Relaxed point defects in HfTa2C3 (Immm)

Each is one defect in a periodic cell, named by the atoms that it adds and removes. Nearby atoms may have rearranged, and its site needn't be the most stable one. Unless it was free, the lattice is the bulk crystal's, which may come from another functional.

Cu in place of one Hf atom (C27CuHf8Ta18), relaxed in r2SCAN:
54
Lattice="-4.7884 -4.7916 -6.7658 4.7884 -4.7916 -6.7658 4.7884 -4.7916 6.7658" pbc="T T T"
Hf 3.189 -9.581 -9.023
C -1.597 -7.944 -9.022
C 1.593 -7.946 -9.026
C 3.167 -12.708 -6.772
Ta 4.775 -11.214 -6.77
Ta 1.563 -11.141 -6.769
C 3.191 -9.581 -6.768
Ta -1.568 -8.013 -6.766
Ta 1.563 -8.02 -6.769
Ta 4.775 -7.947 -6.77
C 3.167 -6.454 -6.772
C 0 -6.417 -6.768
Cu -4.429 -4.788 -6.56
Ta 3.21 -6.357 -4.564
C 4.786 -11.214 -4.516
Hf 3.186 -9.581 -4.513
C -1.598 -7.945 -4.514
C 1.593 -7.946 -4.511
C 4.786 -7.948 -4.516
Ta -3.214 -6.363 -4.543
Ta 0.002 -6.374 -4.505
C -1.597 -4.789 -4.515
C 1.595 -4.789 -4.516
C 4.778 -4.789 -4.509
Ta 0.002 -3.204 -4.505
Ta 4.787 -11.165 -2.264
C 3.189 -9.581 -2.253
C 6.383 -9.581 -2.255
Ta 4.787 -7.996 -2.264
C -0.002 -6.422 -2.255
C 3.192 -6.426 -2.257
C 6.381 -6.423 -2.26
Hf 1.597 -4.789 -2.257
Hf 4.787 -4.789 -2.254
C -0.002 -3.156 -2.255
Ta 1.562 -11.141 -2.219
Ta 8.008 -11.14 -2.207
Ta 1.562 -8.02 -2.219
Ta 8.008 -8.021 -2.207
Hf 3.18 -9.581 -0.003
Hf 6.428 -9.581 -0.004
C 4.789 -7.953 -0.002
C 1.619 -7.91 -0.007
Ta 3.221 -6.357 0
C 1.595 -4.789 -0.002
C 4.775 -4.789 -0.006
C 1.619 -1.668 -0.007
Ta 1.574 -8.006 2.223
Ta 7.998 -8.012 2.201
Hf 4.787 -4.789 2.244
C 3.191 -6.425 2.252
C 6.381 -6.423 2.255
Hf 1.595 -4.789 2.253
C 4.778 -4.789 4.522

Cu in place of one Ta atom (C27CuHf9Ta17), relaxed in r2SCAN:
54
Lattice="-4.7884 -4.7916 -6.7658 4.7884 -4.7916 -6.7658 4.7884 -4.7916 6.7658" pbc="T T T"
Ta 1.591 -11.163 -11.277
C -0.002 -9.58 -11.28
Ta 3.21 -12.765 -8.984
C 1.595 -7.95 -9.023
C -1.6 -7.95 -9.022
Ta 0.001 -6.381 -9.009
Hf 4.781 -14.331 -6.771
Ta 1.644 -11.17 -6.772
C 3.13 -9.52 -6.772
Ta -1.587 -7.978 -6.766
Ta 1.578 -7.973 -6.769
Ta 4.775 -8.02 -6.77
C -0.012 -6.412 -6.778
C 3.193 -6.42 -6.77
Hf -1.591 -4.796 -6.77
Hf 1.578 -4.802 -6.771
Ta 3.199 -12.776 -4.554
Hf 0.001 -9.581 -4.515
Hf 3.205 -9.601 -4.54
C 4.786 -7.951 -4.515
C -1.599 -7.947 -4.519
C 1.594 -7.949 -4.517
Ta -0.004 -6.379 -4.54
Ta 3.187 -6.371 -4.515
C -1.6 -4.787 -4.508
C 1.596 -4.786 -4.51
Ta 0.002 -3.21 -4.514
C 4.782 -11.23 -4.427
Ta 1.594 -11.166 -2.261
C 3.189 -9.579 -2.265
C 6.384 -9.579 -2.26
Ta 4.784 -7.998 -2.257
C -0.007 -6.446 -2.349
C 3.187 -6.421 -2.258
C 6.383 -6.421 -2.26
Hf 4.785 -4.79 -2.258
C -0.002 -3.16 -2.256
Ta 1.569 -7.978 -2.24
Hf -1.578 -4.817 -2.231
Hf 1.573 -4.813 -2.238
C 1.645 -7.989 -0.011
C 7.936 -7.969 -0.009
C 4.785 -7.945 -0.003
Ta 3.173 -6.38 -0.007
C 4.785 -4.788 -0.004
C 1.639 -4.725 -0.003
C 1.59 -1.628 -0.003
Cu 0.384 -6.398 0.283
Ta 1.587 -7.994 2.242
Hf 1.59 -4.792 2.247
C 3.192 -6.421 2.256
C 6.385 -6.422 2.252
Ta 3.194 -6.373 4.509
C 4.786 -4.79 4.507

Cu in place of one C atom (C26CuHf9Ta18), relaxed in r2SCAN:
54
Lattice="-4.7884 -4.7916 -6.7658 4.7884 -4.7916 -6.7658 4.7884 -4.7916 6.7658" pbc="T T T"
C 0.006 -9.581 -11.269
Ta -1.574 -7.984 -11.248
C -1.588 -7.947 -9.02
C 1.601 -7.949 -9.024
Ta -3.188 -6.378 -9.006
Ta 4.67 -11.288 -6.764
Ta 1.601 -11.139 -6.764
C 0.009 -9.581 -6.764
C 3.193 -9.581 -6.764
Ta 1.601 -8.022 -6.764
Ta -1.469 -7.873 -6.764
Ta 4.67 -7.873 -6.764
C 0.028 -6.398 -6.764
C 3.173 -6.398 -6.764
C 4.79 -11.214 -4.508
Hf 3.204 -9.581 -4.517
C -1.588 -7.947 -4.508
C 1.601 -7.949 -4.504
C 4.79 -7.947 -4.508
Ta -3.188 -6.378 -4.523
Ta -0.013 -6.386 -4.482
Ta 3.214 -6.386 -4.482
C -1.593 -4.789 -4.503
C 1.601 -4.789 -4.521
Ta -0.012 -3.192 -4.482
Hf 6.389 -9.581 -4.379
Hf 1.601 -4.789 -2.383
Ta 4.776 -11.177 -2.28
C 0.006 -9.581 -2.259
C 3.195 -9.581 -2.259
Ta -1.574 -7.984 -2.281
Ta 4.776 -7.984 -2.28
C 0.001 -6.422 -2.254
C 3.2 -6.422 -2.254
C 6.389 -6.42 -2.258
C 0.001 -3.156 -2.254
C 6.389 -9.581 -2.242
Ta 1.601 -7.992 -2.24
Hf -1.585 -4.789 -2.245
Hf 4.786 -4.789 -2.245
Hf 0.018 -9.581 0.002
Hf 3.184 -9.581 0.002
Hf 6.389 -9.58 0.002
C 1.601 -7.959 0.002
C 4.817 -7.972 0.002
C 7.962 -7.972 0.002
Ta 3.32 -6.497 0.002
Cu 1.601 -4.789 0.002
C 1.601 -1.619 0.002
Ta 1.601 -7.992 2.243
Hf 4.786 -4.789 2.248
C 3.2 -6.422 2.258
C 6.389 -6.42 2.262
Ta 3.214 -6.386 4.485
